Relaxed crystal structures

Hf2VIr3 (R-3m), relaxed in r2SCAN:
{"group": "R-3m", "cell": {"a": 5.335, "c": 11.906}, "sites": [["Hf", "6c", 0, 0, 0.3715], ["V", "3a", 0, 0, 0], ["Ir", "9d", 0.5, 0, 0.5]]}

KIr3Ga2 (P6/mmm), relaxed in r2SCAN:
{"group": "P6/mmm", "cell": {"a": 5.561, "c": 3.955}, "sites": [["K", "1a", 0, 0, 0], ["Ga", "2c", "1/3", "2/3", 0], ["Ir", "3g", 0.5, 0, 0.5]]}

Sr2Ir3Ge (R-3m), relaxed in r2SCAN:
{"group": "R-3m", "cell": {"a": 5.626, "c": 12.509}, "sites": [["Sr", "6c", 0, 0, 0.3755], ["Ge", "3a", 0, 0, 0], ["Ir", "9d", 0.5, 0, 0.5]]}

La2Ir3Ge (R-3m), relaxed in r2SCAN:
{"group": "R-3m", "cell": {"a": 5.693, "c": 12.268}, "sites": [["La", "6c", 0, 0, 0.3739], ["Ge", "3a", 0, 0, 0], ["Ir", "9d", 0.5, 0, 0.5]]}

Ba2RhIr3 (R-3m), relaxed in r2SCAN:
{"group": "R-3m", "cell": {"a": 5.475, "c": 14.089}, "sites": [["Ba", "6c", 0, 0, 0.3752], ["Rh", "3a", 0, 0, 0], ["Ir", "9d", 0.5, 0, 0.5]]}

Ba2Ir3Ag (R-3m), relaxed in r2SCAN:
{"group": "R-3m", "cell": {"a": 5.527, "c": 14.484}, "sites": [["Ba", "6c", 0, 0, 0.3813], ["Ag", "3a", 0, 0, 0], ["Ir", "9d", 0.5, 0, 0.5]]}

Sr2RhIr3 (R-3m), relaxed in r2SCAN:
{"group": "R-3m", "cell": {"a": 5.386, "c": 13.61}, "sites": [["Sr", "6c", 0, 0, 0.3753], ["Rh", "3a", 0, 0, 0], ["Ir", "9d", 0.5, 0, 0.5]]}

Ba2RhIr3 (Pmna), relaxed in r2SCAN:
{"group": "Pmna", "cell": {"a": 5.499, "b": 5.647, "c": 7.87}, "sites": [["Ba", "4h", 0, 0.2417, 0.3753], ["Rh", "2a", 0, 0, 0], ["Ir", "2d", 0, 0.5, 0], ["Ir", "4g", 0.25, 0.7342, 0.25]]}

Sr2Ir3Ga (R-3m), relaxed in r2SCAN:
{"group": "R-3m", "cell": {"a": 5.604, "c": 12.66}, "sites": [["Sr", "6c", 0, 0, 0.3757], ["Ga", "3a", 0, 0, 0], ["Ir", "9d", 0.5, 0, 0.5]]}

La2Ir3Pt (R-3m), relaxed in r2SCAN:
{"group": "R-3m", "cell": {"a": 5.474, "c": 13.325}, "sites": [["La", "6c", 0, 0, 0.3761], ["Pt", "3a", 0, 0, 0], ["Ir", "9d", 0.5, 0, 0.5]]}
